Relaxed structures: amorphous SiO2/HfO2 with an oxide layer of 75% Be and 25% Ba

Each slab has the added oxide between SiO2 below and HfO2 above. Learned potentials melted, quenched and relaxed it. DFT then relaxed only its middle, for up to 12 steps.

A slab (Ba2Be6Hf24O104Si24), relaxed in r2SCAN:
160
Lattice="10.5 0 0 0 10.5 0 0 0 28" pbc="T T F"
O 7.487 4.775 5.176
O 4.785 4.361 5.286
O 6.222 2.207 5.449
O 2.153 3.563 5.645
O 9.976 4.324 5.61
O 9.567 6.902 5.641
Si 6.265 3.812 5.735
O 0.274 1.742 5.935
Si 8.825 5.439 5.939
O 1.538 8.068 5.862
O 9.984 9.557 6.03
O 6.051 10.086 6.008
O 8.296 1.01 6.102
Si 0.625 3.317 6.18
Si 3.409 4.463 6.168
O 2.889 5.972 6.19
O 4.306 8.141 6.265
Si 6.728 1.001 6.432
Si 10.488 8.053 6.379
Si 9.77 0.587 6.523
Si 2.859 7.511 6.63
Si 5.507 8.925 7.012
O 6.395 3.799 7.355
O 8.242 5.737 7.426
O 6.797 7.999 7.45
O 0.604 3.731 7.734
O 3.838 4.085 7.702
O 0.049 7.833 8.031
O 9.853 0.628 8.13
O 6.477 1.127 8.06
Si 7.15 6.618 8.243
O 2.609 7.785 8.214
O 4.895 9.647 8.33
Si 5.287 4.387 8.364
O 5.663 5.964 8.431
Si 1.271 8.136 9.057
Si 0.254 3.347 9.289
Si 5.863 0.257 9.39
Si 0.239 0.536 9.445
O 9.206 2.874 9.549
O 1.228 9.733 9.542
O 1.119 1.929 9.592
O 7.881 6.854 9.625
O 5.324 3.814 9.873
O 4.648 1.176 10.106
O 0.601 4.617 10.225
O 7.19 1.136 10.305
O 1.208 7.139 10.292
O 6.034 9.498 10.539
Si 8.586 1.781 10.646
Be 0.145 6.067 10.553
O 9.749 0.572 10.727
Si 4.817 2.607 10.872
Si 7.88 6.431 11.161
Ba 3.16 5.53 11.271
O 3.347 3.034 11.363
O 7.606 4.881 11.528
O 9.488 6.555 11.505
O 6.66 7.283 11.811
Si 5.979 8.773 11.943
Ba 2.375 0.879 11.952
O 8.734 2.564 12.077
O 5.707 2.494 12.223
O 4.349 8.506 12.295
Si 8.344 4.005 12.711
Be 9.576 6.364 13.102
O 2.139 7.086 13.098
O 6.696 9.402 13.22
O 9.506 4.846 13.48
Si 3.27 8.17 13.467
O 2.378 4.491 13.748
O 9.104 7.638 13.708
Si 5.985 2.837 13.789
O 7.266 3.814 13.875
O 2.524 9.575 13.896
O 4.819 3.813 14.38
O 6.38 1.515 14.603
Hf 7.876 8.659 14.659
Si 3.224 3.514 14.766
O 3.891 7.387 14.753
O 3.176 1.913 14.934
O 0.367 0.376 15.056
Hf 1.973 6.132 15.073
O 6.483 7.281 15.198
Si 1.411 9.671 15.155
O 0.794 8.205 15.282
Be 5.077 6.785 15.431
Be 9.742 4.66 15.502
O 0.134 5.94 15.595
O 8.309 10.112 16.139
O 2.8 4.321 16.161
O 10.428 3.482 16.296
O 8.399 4.918 16.313
Be 10.343 7.36 16.322
O 8.744 7.635 16.418
Hf 6.809 1.065 16.482
O 2.348 9.857 16.487
O 5.173 10.279 16.498
O 5.069 5.901 16.743
Hf 10.262 1.418 16.806
Hf 3.556 1.234 16.948
Hf 7.191 6.343 16.896
O 2.342 6.881 16.893
O 5.419 2.449 16.995
O 1.677 1.816 17.103
O 8.322 2.185 17.14
Be 3.645 6.455 17.623
O 0.115 8.011 17.869
Hf 1.59 3.69 18.032
Hf 8.815 9.076 18.001
Hf 9.005 3.913 18.07
Hf 4.972 4.064 18.088
Hf 2.037 8.627 18.081
O 6.959 7.902 18.187
Hf 5.353 9.192 18.177
O 10.212 0.014 18.323
O 3.467 2.736 18.407
O 3.911 7.815 18.352
O 6.997 0.008 18.487
O 6.962 4.934 18.471
O 0.048 5.155 18.523
O 10.447 2.597 18.623
O 3.395 5.24 18.585
O 3.551 10.382 18.573
O 1.738 4.028 20.18
O 5.24 4.025 20.179
O 8.735 4.027 20.177
O 1.742 9.278 20.184
O 5.236 9.276 20.178
O 8.737 9.275 20.181
O 1.738 1.305 20.376
O 5.236 1.304 20.377
O 8.737 1.302 20.375
O 1.739 6.556 20.375
O 5.238 6.553 20.372
O 8.738 6.555 20.375
Hf 3.487 0.19 20.666
Hf 6.986 0.191 20.663
Hf 10.488 0.192 20.665
Hf 3.488 5.441 20.661
Hf 6.987 5.441 20.661
Hf 10.487 5.443 20.662
Hf 1.738 2.778 21.765
Hf 5.237 2.779 21.765
Hf 8.736 2.779 21.762
Hf 1.74 8.027 21.767
Hf 5.238 8.028 21.763
Hf 8.738 8.028 21.766
O 3.489 4.073 22.137
O 6.988 4.075 22.139
O 10.485 4.075 22.136
O 3.491 9.323 22.143
O 6.985 9.324 22.137
O 10.487 9.324 22.14
O 3.486 1.632 22.192
O 6.988 1.633 22.187
O 10.487 1.633 22.19
O 3.489 6.88 22.188
O 6.988 6.882 22.187
O 10.489 6.882 22.189

A slab (Ba2Be6Hf24O104Si24), relaxed in r2SCAN:
160
Lattice="10.5 0 0 0 10.5 0 0 0 28" pbc="T T F"
O 8.751 1.072 5.125
O 0.899 1.515 5.242
O 9.747 3.645 5.333
O 7.981 8.925 5.403
O 6.188 0.344 5.603
O 9.071 6.394 5.609
O 3.649 1.097 5.657
Si 9.928 2.061 5.713
Si 7.746 10.481 5.843
O 7.373 4.471 5.982
Si 8.949 4.845 6.114
Si 2.13 1.106 6.241
Si 8.864 7.868 6.284
O 10.311 8.581 6.363
Si 5.07 1.144 6.455
O 5.533 2.681 6.622
O 1.906 10.106 6.817
Si 6.373 3.944 7.132
O 9.815 1.931 7.342
O 8.029 0.079 7.448
O 2.064 2.247 7.374
O 5.334 5.141 7.473
Si 0.784 9.171 7.5
O 9.45 4.824 7.671
O 8.181 7.773 7.769
O 4.922 0.519 7.956
O 1.421 7.861 8.186
Si 9.256 0.728 8.281
O 7.304 3.575 8.426
O 10.433 10.126 8.513
O 3.167 4.187 8.622
Si 4.35 5.271 8.742
Si 2.384 2.801 8.837
O 3.718 6.763 8.821
Si 8.555 4.468 8.983
Si 2.232 7.18 9.377
Si 8.028 7.446 9.371
Si 4.601 0.775 9.525
O 3.389 1.831 9.636
O 8.05 5.86 9.566
O 8.743 1.199 9.697
O 1.076 2.964 9.689
O 5.285 5.42 10.061
O 6.571 7.754 10.059
O 9.306 3.844 10.248
O 1.578 5.907 10.152
O 5.924 1.287 10.276
O 9.125 8.14 10.332
O 4.117 10.009 10.376
O 2.187 8.33 10.517
Si 0.128 3.245 10.937
Si 5.622 6.765 10.927
Si 8.858 1.153 11.307
Si 3.445 8.952 11.362
O 4.473 7.722 11.493
O 5.517 3.42 11.603
O 10.277 1.856 11.68
Si 6.155 1.965 11.731
Si 1.858 5.487 11.726
O 3.353 4.866 11.842
Si 9.087 8.643 11.919
O 8.586 10.191 11.854
O 7.748 2.126 11.951
O 0.822 4.233 12.026
Si 4.828 4.583 12.434
O 5.862 5.94 12.394
Be 1.421 8.153 12.433
O 0.015 8.666 12.612
O 7.974 7.795 12.743
O 2.659 9.235 12.723
O 1.657 6.659 12.753
O 5.556 1.159 12.967
O 4.668 4.074 13.945
Hf 6.718 7.355 14.224
O 5.655 9.014 14.223
O 0.118 1.362 14.592
Hf 5.857 0.338 14.725
Be 9.128 1.532 14.701
O 7.959 0.421 14.806
O 7.333 5.384 14.979
Ba 1.718 9.989 15.071
Ba 0.996 3.476 15.169
O 5.015 6.662 15.336
O 8.575 2.892 15.391
O 4.117 0.998 15.494
Be 8.375 4.413 15.635
Hf 5.444 4.648 15.635
O 7.871 8.206 15.725
Be 8.391 9.732 15.747
O 6.252 3.196 16.831
O 3.711 4.812 16.785
O 9.227 5.112 16.803
O 6.379 0.482 16.936
O 9.255 10.395 16.86
O 2.304 7.358 17.041
Hf 8.05 1.845 17.24
Hf 4.275 6.894 17.24
O 2.279 2.521 17.407
O 6.271 5.823 17.377
Hf 8.136 6.871 17.374
O 10.094 7.708 17.421
Hf 3.946 1.329 17.458
O 9.999 2.494 17.587
O 2.772 10.299 17.625
O 5.25 8.438 17.843
Si 1.061 7.37 18.062
Be 0.9 2.111 18.312
O 7.963 8.491 18.632
Hf 2.829 4.22 18.663
Hf 9.694 4.239 18.7
Hf 6.144 4.297 18.707
Hf 9.688 9.625 18.655
Hf 6.31 9.852 18.657
O 7.884 3.224 18.785
O 4.474 3.13 18.858
O 1.005 5.954 18.89
O 1.117 8.686 19.026
Be 2.044 10.01 18.968
O 8.082 0.582 19.055
O 0.852 0.67 19.085
O 4.318 5.828 19.076
O 8.164 5.79 19.124
O 4.766 0.562 19.152
O 1.006 3.445 19.232
O 2.738 4.701 20.756
O 6.239 4.702 20.754
O 9.746 4.708 20.759
O 2.74 9.953 20.751
O 6.244 9.951 20.752
O 9.739 9.958 20.754
O 2.741 1.979 20.948
O 6.243 1.978 20.948
O 9.741 1.986 20.945
O 6.243 7.228 20.949
O 9.743 7.234 20.948
O 2.741 7.228 20.95
Hf 0.989 0.867 21.234
Hf 4.491 0.865 21.235
Hf 7.993 0.866 21.237
Hf 0.991 6.115 21.242
Hf 4.491 6.114 21.239
Hf 7.993 6.117 21.238
Hf 2.74 3.45 22.339
Hf 6.242 3.45 22.337
Hf 9.742 3.451 22.34
Hf 2.742 8.701 22.336
Hf 6.243 8.701 22.337
Hf 9.742 8.704 22.338
O 0.992 4.745 22.719
O 4.49 4.743 22.712
O 7.989 4.744 22.709
O 0.99 9.996 22.706
O 4.491 9.994 22.708
O 7.99 9.994 22.712
O 0.989 2.302 22.763
O 4.492 2.302 22.762
O 7.993 2.302 22.765
O 0.992 7.555 22.766
O 4.492 7.553 22.762
O 7.993 7.553 22.765

A slab (Ba2Be6Hf24O104Si24), relaxed in r2SCAN:
160
Lattice="10.5 0 0 0 10.5 0 0 0 29" pbc="T T F"
O 8.5 3.417 5.312
O 6.526 1.433 5.831
Si 7.221 2.867 6.232
O 3.839 0.305 6.4
O 5.876 3.805 6.445
Si 9.366 3.855 6.702
Si 5.399 0.698 6.797
O 0.466 3.497 6.922
O 9.153 5.465 6.854
O 6.089 9.77 7.065
O 1.533 9.385 7.252
Si 2.679 0.043 7.548
O 3.312 3.668 7.545
O 8.234 2.994 7.584
O 7.688 7.738 7.642
O 1.906 1.447 7.78
Si 1.785 3.06 7.847
Si 4.943 3.433 7.755
O 5.182 1.82 7.987
Si 8.811 6.591 7.975
O 10.291 7.312 8.167
Si 6.584 8.789 8.232
Si 1.046 8.331 8.43
O 5.672 4.279 8.935
O 2.461 7.602 8.874
O 5.242 8.067 8.855
O 3.459 9.999 8.894
O 8.081 5.749 9.172
O 1.367 3.552 9.343
O 7.314 9.8 9.281
Si 3.756 8.474 9.426
O 0.505 9.265 9.644
Si 6.705 5.116 9.857
O 9.62 3.391 10.448
O 5.652 6.131 10.624
O 0.861 1.354 10.688
Si 0.667 2.986 10.661
Si 7.561 9.566 10.901
O 7.274 4.187 11.049
O 3.765 8.429 11.032
Si 10.466 8.562 11.026
O 8.891 8.676 11.01
O 0.457 7.094 11.308
O 6.498 8.655 11.613
O 7.757 0.488 11.713
Si 8.741 3.969 11.666
O 2.864 0.098 12.011
Si 1.298 0.5 11.953
Si 4.856 5.808 11.986
O 1.124 3.508 12.101
O 4.842 4.205 12.129
O 0.449 9.624 12.221
O 3.299 6.197 12.265
O 9.305 5.25 12.449
Be 0.132 6.057 12.38
Si 3.526 9.185 12.436
O 8.642 2.764 12.788
Be 5.882 8.161 12.854
Si 7.639 1.498 12.964
O 6.175 2.149 13.084
O 5.642 6.569 13.23
O 0.931 1.17 13.399
Be 0.727 2.752 13.364
Si 5.035 3.236 13.369
O 2.391 8.384 13.397
O 4.808 9.142 13.383
O 3.677 2.357 13.552
Si 2.476 6.697 13.578
O 0.994 6.131 13.685
O 7.995 0.848 14.415
O 0.198 3.23 14.684
O 5.264 4.194 14.721
Be 5.193 5.937 14.688
Hf 1.095 9.883 14.688
O 2.962 0.122 14.881
O 3.397 6.42 14.937
Si 3.605 1.569 14.953
Ba 8.957 5.084 15.15
O 9.696 9.528 15.217
O 7.197 8.94 15.266
Si 8.219 10.151 15.473
O 5.088 1.49 15.649
O 6.099 6.461 15.845
O 1.177 8.163 15.905
O 2.963 2.66 16.006
Ba 4.835 9.297 16.057
Be 7.424 7.65 16.242
O 0.898 0.746 16.299
Hf 0.928 2.965 16.404
O 8.946 7.265 16.365
Be 10.038 8.349 16.408
O 1.196 4.941 16.582
Hf 4.91 3.206 16.726
Hf 2.115 6.586 16.781
O 8.176 0.164 17.043
O 9.825 3.393 17.536
O 3.826 7.409 17.573
O 6.437 4.281 17.655
O 3.746 4.735 17.666
O 6.651 7.921 17.655
Hf 5.416 6.162 17.772
O 10.316 9.137 17.886
O 3.031 9.872 18.027
Hf 1.249 0.181 18.206
O 4.674 2.351 18.492
Si 8.453 0.474 18.626
O 1.714 2.203 18.594
O 1.506 7.064 18.744
O 9.911 1.124 19.02
O 7.318 1.546 18.991
Hf 10.291 3.167 19.403
Hf 3.238 3.522 19.375
Hf 3.434 8.465 19.39
Hf 6.688 3.3 19.468
Hf 10.382 7.969 19.486
O 5.274 6.92 19.619
O 8.608 7.116 19.644
Hf 6.901 8.15 19.591
O 8.311 9.758 19.742
O 8.498 4.067 19.944
O 1.42 4.331 19.962
O 1.454 9.471 19.993
O 5.058 9.483 19.959
O 4.991 4.317 20.059
O 3.243 3.123 21.62
O 6.74 3.127 21.623
O 10.246 3.131 21.619
O 3.245 8.375 21.612
O 6.745 8.379 21.616
O 10.244 8.381 21.62
O 3.246 0.402 21.814
O 6.747 0.406 21.809
O 10.246 0.407 21.806
O 3.244 5.649 21.808
O 6.746 5.654 21.81
O 10.243 5.658 21.817
Hf 1.491 4.539 22.102
Hf 4.994 4.534 22.102
Hf 8.495 4.541 22.104
Hf 1.495 9.789 22.098
Hf 4.996 9.788 22.098
Hf 8.496 9.79 22.099
Hf 3.245 1.872 23.205
Hf 6.746 1.872 23.204
Hf 10.246 1.874 23.201
Hf 3.246 7.122 23.195
Hf 6.746 7.125 23.199
Hf 10.245 7.128 23.205
O 1.494 0.724 23.627
O 4.998 0.725 23.626
O 8.496 0.724 23.627
O 1.491 3.166 23.577
O 4.991 3.167 23.581
O 8.497 3.166 23.574
O 1.497 5.977 23.628
O 4.995 5.976 23.622
O 8.493 5.978 23.633
O 1.497 8.418 23.571
O 4.994 8.417 23.57
O 8.494 8.419 23.572

A slab (Ba2Be6Hf24O104Si24), relaxed in r2SCAN:
160
Lattice="10.5 0 0 0 10.5 0 0 0 28" pbc="T T F"
O 1.021 2.878 5.338
O 8.848 3.365 5.318
O 9.662 0.844 5.469
O 3.728 3.622 5.504
O 1.872 5.429 5.525
O 8.555 5.945 5.548
O 8.934 8.699 5.465
O 5.6 1.878 5.806
O 6.349 4.383 5.8
Si 10.038 2.383 5.858
Si 2.183 3.877 5.934
Si 7.954 4.515 6.064
O 3.03 7.819 6.152
Si 8.817 10.15 6.2
Si 5.149 3.364 6.252
Si 9.135 7.288 6.267
O 4.617 9.996 6.321
O 7.244 10.468 6.317
O 0.26 7.228 6.445
Si 1.817 6.752 6.48
Si 5.798 0.552 6.697
Si 4.233 8.568 6.987
O 5.679 7.827 7.182
O 10.024 2.492 7.486
O 2.139 3.711 7.554
O 8.223 7.359 7.626
O 8.171 4.303 7.68
O 9.385 9.998 7.701
O 4.959 3.397 7.88
O 2.187 6.271 7.992
O 5.723 0.973 8.279
Si 9.48 3.697 8.428
Si 6.803 7.678 8.351
O 0.044 4.913 8.53
O 3.749 8.803 8.501
O 1.15 9.013 8.499
Si 1.66 4.864 8.587
O 6.88 9.201 8.944
Si 10.202 9.527 8.983
Si 5.367 2.362 9.059
Si 2.478 8.886 9.464
O 6.529 6.668 9.559
O 9.121 2.926 9.791
O 2.45 4.519 9.934
O 6.589 2.72 10.049
O 9.156 8.731 9.978
O 0.057 0.209 10.059
O 4.127 2.349 10.12
Si 7.714 9.452 10.31
O 1.57 2.118 10.447
O 2.608 10.225 10.395
O 2.382 7.666 10.486
Si 2.8 3.109 10.645
O 7.828 0.542 10.712
Si 7.988 2.195 10.688
Si 1.333 0.609 10.948
Si 6.307 7.005 11.157
O 4.708 6.892 11.362
O 6.811 8.605 11.386
Si 3.183 7.188 11.834
O 0.204 4.35 11.925
O 7.163 6.05 12.055
O 8.292 2.822 12.156
O 2.829 3.471 12.23
O 2.286 5.974 12.345
Be 9.29 4.21 12.385
O 1.316 0.467 12.552
Si 1.606 4.564 12.639
Ba 4.798 10.304 12.731
O 3.243 8.324 12.957
Be 7.578 5.975 13.54
O 8.539 4.713 13.641
Be 7.991 3.288 13.68
Si 0.811 0.274 14.146
O 9.721 0.492 14.123
O 6.818 9.79 14.084
O 1.481 4.332 14.224
O 4.314 6.232 14.452
O 6.973 6.897 14.614
O 1.14 9.278 14.707
O 7.482 2.502 14.827
Ba 4.227 3.58 14.931
Be 7.027 8.423 14.94
Hf 3.348 7.84 15.024
O 3.878 9.824 15.008
O 1.728 1.215 15.122
O 1.383 6.855 15.118
Hf 8.032 0.39 15.204
Be 5.599 6.429 15.428
Si 1.276 5.283 15.525
Be 0.54 8.13 15.502
O 7.974 9.02 16.083
O 5.135 7.837 16.192
O 10.414 4.955 16.275
O 2.61 4.918 16.373
Hf 2.837 0.142 16.486
O 5.551 5.107 16.451
O 9.461 1.605 16.65
O 6.919 1.127 16.777
O 4.169 1.55 16.778
O 10.306 8.241 16.833
Hf 7.928 2.93 16.935
O 2.706 8.482 17.098
O 8.029 4.915 17.461
O 1.344 0.036 17.953
Hf 8.146 8.559 18.014
Hf 4.907 8.306 18.131
Hf 5.52 1.165 18.22
Hf 9.969 5.065 18.209
Hf 0.12 1.585 18.258
O 6.476 3.037 18.335
O 1.139 3.411 18.277
Hf 2.66 4.786 18.343
Hf 6.11 5.135 18.296
O 6.635 7.12 18.345
Hf 0.968 8.379 18.336
O 6.452 9.702 18.315
O 1.268 6.345 18.449
O 9.186 3.114 18.743
O 4.081 6.439 18.747
O 4.024 10.176 18.686
O 3.983 3.423 18.818
O 9.249 6.893 18.804
O 9.316 10.074 18.77
O 0.039 1.434 20.381
O 5.292 1.437 20.401
O 0.04 4.929 20.385
O 5.29 4.936 20.4
O 0.04 8.435 20.383
O 5.293 8.431 20.399
O 2.764 1.433 20.588
O 8.011 1.43 20.585
O 2.766 4.93 20.59
O 8.011 4.932 20.578
O 2.767 8.435 20.59
O 8.012 8.43 20.575
Hf 3.882 3.181 20.886
Hf 9.129 3.182 20.863
Hf 3.883 6.683 20.883
Hf 9.13 6.681 20.863
Hf 3.881 10.184 20.882
Hf 9.128 10.181 20.862
Hf 1.288 1.431 21.971
Hf 6.547 1.429 21.982
Hf 1.292 4.928 21.973
Hf 6.548 4.931 21.98
Hf 1.291 8.432 21.971
Hf 6.549 8.428 21.978
O 10.497 3.18 22.338
O 10.498 6.682 22.337
O 10.496 10.187 22.336
O 2.439 3.179 22.407
O 5.253 3.185 22.36
O 7.696 3.182 22.396
O 2.438 6.681 22.4
O 5.252 6.683 22.359
O 7.696 6.681 22.394
O 2.437 10.181 22.404
O 5.252 10.184 22.354
O 7.695 10.175 22.396

A slab (Ba2Be6Hf24O104Si24), relaxed in r2SCAN:
160
Lattice="10.5 0 0 0 10.5 0 0 0 28" pbc="T T F"
O 0.058 4.29 5.075
O 0.013 8.662 5.067
O 8.322 10.027 5.145
O 9.067 2.102 5.183
O 1.52 6.485 5.317
O 8.272 7.332 5.34
O 2.605 4.09 5.44
O 2.578 8.879 5.406
O 6.614 1.457 5.464
O 8.034 4.657 5.537
Si 9.26 3.594 5.744
Si 9.034 8.709 5.716
Si 8.101 0.973 5.819
Si 1.323 4.971 5.814
Si 1.286 8.006 5.795
O 4.821 10.1 5.83
O 4.25 2.17 5.924
O 4.728 7.453 5.961
Si 5.319 1.043 6.32
O 4.949 4.838 6.262
Si 8.076 6.075 6.344
Si 3.943 8.838 6.256
Si 3.852 3.66 6.352
Si 5.199 6.271 6.966
O 6.773 6.34 7.228
O 9.126 8.83 7.341
O 8.233 0.871 7.442
O 9.481 3.463 7.361
O 1.112 4.947 7.442
O 9.29 6.03 7.425
O 1.049 8.034 7.407
O 3.565 8.89 7.835
O 5.707 0.946 7.91
O 3.523 3.583 7.912
Si 10.117 4.784 8.065
Si 10.39 8.672 8.343
O 4.507 6.543 8.414
Si 7.152 0.854 8.661
O 1.491 1.993 8.689
O 0.208 10.152 9.035
Si 2.623 3.042 9.164
O 7.348 2.235 9.56
O 9.875 4.732 9.613
O 9.89 7.746 9.597
Si 0.844 0.949 9.75
O 7.443 10.14 9.684
Si 4.019 6.405 9.936
Ba 7.315 5.876 9.993
O 1.696 3.88 10.185
O 2.423 6.447 10.247
O 3.822 2.381 10.289
O 4.663 4.983 10.458
O 10.395 2.023 10.573
O 4.877 7.574 10.712
O 2.005 0.507 10.8
Be 4.866 3.544 10.829
Si 10.492 3.705 10.783
O 4.53 10.305 10.954
Si 7.658 2.507 11.138
Si 9.716 7.888 11.227
Si 3.466 0.979 11.273
Si 7.774 10.062 11.287
O 8.818 3.586 11.445
O 9.24 9.421 11.55
Si 1.54 6.129 11.584
Si 5.027 8.909 11.635
O 6.229 3.25 11.653
O 8.618 6.878 11.79
O 7.752 1.074 11.897
O 0.461 4.884 11.916
O 0.653 7.479 11.88
O 6.629 9.112 11.911
O 2.638 6 12.749
O 3.563 1.445 12.794
O 4.296 8.627 13.029
Be 6.291 3.546 13.227
O 7.483 4.088 13.992
Ba 9.361 5.806 14.102
O 5.281 3.073 14.231
Si 2.593 5.987 14.345
Hf 4.179 1.476 14.728
O 5.538 10.431 14.805
O 2.564 4.448 14.915
O 4.081 6.544 14.851
Hf 4.399 8.755 14.985
O 1.446 6.851 15.063
O 2.943 10.191 15.146
Hf 6.867 3.536 15.817
Be 4.155 5.344 15.855
Be 2.071 9.507 16.22
O 8.473 9.515 16.204
O 3.063 2.22 16.344
O 7.991 1.865 16.415
O 5.537 1.862 16.452
O 8.247 4.793 16.543
O 5.898 8.464 16.494
Hf 6.816 0.01 16.583
O 5.364 4.737 16.566
O 0.762 8.912 16.72
Hf 1.857 3.821 16.821
O 3.197 8.443 16.824
O 0.428 5.272 17.035
O 3.101 5.529 17.047
Hf 1.55 7.069 17.233
Be 6.67 7.378 17.322
O 0.433 2.592 17.595
O 8.124 7.253 17.708
Hf 9.433 9.046 17.892
Hf 4.242 1.788 18.006
O 5.081 10.434 17.999
Hf 9.032 1.918 18.115
O 10.336 0.318 18.23
Hf 9.201 5.609 18.207
O 5.571 6.841 18.292
Be 1.044 1.28 18.427
Hf 4.452 8.526 18.392
O 7.682 10.457 18.443
Hf 4.566 5.07 18.46
O 0.039 7.293 18.512
O 2.525 0.702 18.612
O 2.855 3.622 18.685
O 5.418 3.272 18.833
O 8.285 3.787 18.995
O 2.907 6.968 19.062
O 8.743 1.411 20.016
O 0.882 1.777 20.059
O 0.674 5.019 20.144
O 3.82 9.343 20.1
O 8.875 6.084 20.244
O 9.047 8.915 20.3
O 5.458 5.298 20.36
O 6.363 8.672 20.442
Hf 2.252 0.121 20.642
Hf 1.966 3.467 20.606
Hf 6.95 3.779 20.627
Hf 7.392 0.018 20.709
O 6.255 1.858 20.782
Hf 1.858 6.729 20.863
O 1.4 8.697 20.978
O 3.279 2.018 21.133
Hf 7.53 7.201 21.389
Hf 9.95 1.703 21.552
O 2.894 4.923 21.612
O 8.583 3.198 21.674
Hf 9.738 5.011 21.769
Hf 4.738 8.838 21.845
Hf 10.123 8.981 22.011
O 7.46 5.274 22.076
O 3.441 7.251 22.071
O 8.772 0.159 22.217
O 0.77 0.253 22.162
Hf 4.865 1.608 22.215
O 0.546 3.391 22.195
Hf 4.748 5.511 22.175
O 0.321 6.671 22.255
O 6.056 10.419 22.335
O 3.543 10.4 22.375
O 5.827 7.224 22.608
O 5.196 3.558 22.69
O 8.589 7.959 22.782

A slab (Ba2Be6Hf24O104Si24), relaxed in r2SCAN:
160
Lattice="10.5 0 0 0 10.5 0 0 0 28" pbc="T T F"
O 4.976 3.59 5.224
O 7.311 4.863 5.275
O 5.118 6.359 5.284
O 6.064 8.851 5.336
O 5.819 0.955 5.425
O 8.697 2.614 5.53
O 8.28 0.032 5.557
O 0.345 1.408 5.602
O 3.318 1.573 5.702
Si 5.746 4.946 5.74
O 3.46 8.271 5.939
Si 4.845 2.131 5.976
O 9.864 5.05 6.033
Si 5.002 7.804 6.014
Si 6.719 10.214 5.961
Si 9.296 1.217 6.106
Si 8.514 4.124 6.088
Si 1.825 1.175 6.28
O 1.703 10.051 6.286
O 1.164 7.209 6.491
Si 2.095 8.552 6.766
Si 0.31 5.913 7.065
O 5.679 4.941 7.373
O 5.481 2.404 7.486
O 1.847 2.175 7.568
O 7.958 3.794 7.584
O 5.318 7.782 7.614
O 6.62 9.999 7.598
O 9.252 0.925 7.736
O 1.253 4.799 7.797
Si 6.4 3.652 8.057
O 9.771 6.56 8.09
O 2.117 8.838 8.364
Si 1.799 3.466 8.547
Si 5.643 9.071 8.547
O 8.858 8.914 8.765
O 4.357 10.012 8.865
Si 9.075 0.047 9.083
O 3.182 4.008 9.228
Si 9.166 7.362 9.331
Si 2.859 9.714 9.503
O 6.548 3.899 9.637
O 0.78 2.895 9.669
O 7.795 6.449 9.78
O 2.333 0.686 9.86
O 7.82 0.76 9.867
O 6.275 8.607 9.945
O 10.315 0.398 10.122
Si 6.592 5.375 10.334
O 4.965 5.739 10.347
O 10.484 7.523 10.301
Si 1.022 1.479 10.453
Si 3.473 5.009 10.508
O 2.317 6.187 10.571
O 2.501 8.764 10.834
Si 1.43 7.456 11.062
Si 7.636 0.882 11.462
Si 6.313 8.821 11.546
O 3.292 4.123 11.842
O 7.04 5.055 11.875
O 4.979 9.683 11.92
O 6.199 1.565 11.987
O 1.357 1.965 11.951
O 7.543 9.811 11.958
O 8.507 1.893 12.373
Be 2.543 2.898 12.44
O 6.259 7.454 12.374
O 8.775 7.048 12.531
O 0.98 7.508 12.63
Be 3.668 9.124 12.568
Be 5.382 0.471 12.703
Si 7.387 6.343 12.817
Be 7.143 2.4 13.044
Be 10.019 7.474 13.323
O 2.913 10.299 13.297
O 3.399 7.876 13.386
O 2.949 2.638 13.916
O 10.206 9.063 14.069
O 5.351 0.503 14.209
Hf 1.818 8.776 14.235
Ba 10.364 2.179 14.295
Ba 3.462 5.453 14.429
O 7.26 5.857 14.382
O 6.861 2.767 14.481
O 9.864 6.544 14.703
Hf 3.515 1.078 14.831
O 1.116 4.503 14.928
Be 8.344 6.871 14.938
O 8.395 0.327 15.062
O 7.997 8.242 15.316
Si 9.108 9.381 15.268
Si 10.382 5.254 15.548
O 1.935 0.054 15.594
O 9.094 4.268 15.677
O 1.96 7.509 15.722
Hf 6.601 0.892 15.823
Hf 7.101 4.154 15.965
O 5.264 4.927 16.299
O 4.687 1.679 16.475
O 9.965 9.428 16.668
O 6.062 9.709 16.69
O 10.254 1.735 16.955
O 7.376 2.375 17.13
O 0.047 5.846 17.093
Hf 1.213 0.42 17.464
Hf 1.639 7.147 17.622
O 7.334 5.233 17.78
O 3.209 6.058 17.866
O 1.539 9.05 18.139
O 2.517 1.663 18.16
Hf 5.096 5.564 18.204
Hf 9.001 1.921 18.448
O 8.083 7.778 18.415
Hf 4.38 1.927 18.51
Hf 6.447 9.131 18.487
Hf 9.069 5.68 18.623
Hf 9.596 9.048 18.639
O 8.026 10.478 18.568
O 5.108 3.739 19.041
O 9.685 3.801 18.959
O 5.478 7.382 19.016
O 5.295 0.289 19.107
O 10.435 0.437 19.129
O 0.015 7.205 19.123
O 3.92 5.558 20.747
O 9.168 5.563 20.747
O 3.918 9.074 20.744
O 9.166 9.073 20.743
O 3.918 2.065 20.752
O 9.169 2.061 20.751
O 6.444 2.06 20.941
O 1.191 5.56 20.944
O 6.442 5.556 20.948
O 1.191 9.064 20.94
O 6.44 9.059 20.944
O 1.194 2.063 20.95
Hf 0.075 0.313 21.235
Hf 5.325 0.31 21.233
Hf 0.077 3.809 21.238
Hf 5.325 3.806 21.238
Hf 0.078 7.313 21.231
Hf 5.331 7.308 21.234
Hf 2.662 2.061 22.338
Hf 7.909 2.057 22.333
Hf 2.663 5.56 22.329
Hf 7.913 5.557 22.332
Hf 2.662 9.065 22.328
Hf 7.913 9.062 22.329
O 3.951 0.313 22.706
O 9.2 0.309 22.708
O 3.953 3.812 22.71
O 9.201 3.812 22.707
O 3.955 7.314 22.7
O 9.205 7.314 22.7
O 1.509 0.31 22.762
O 6.758 0.31 22.758
O 1.512 3.814 22.764
O 6.761 3.805 22.763
O 1.516 7.313 22.752
O 6.766 7.308 22.759
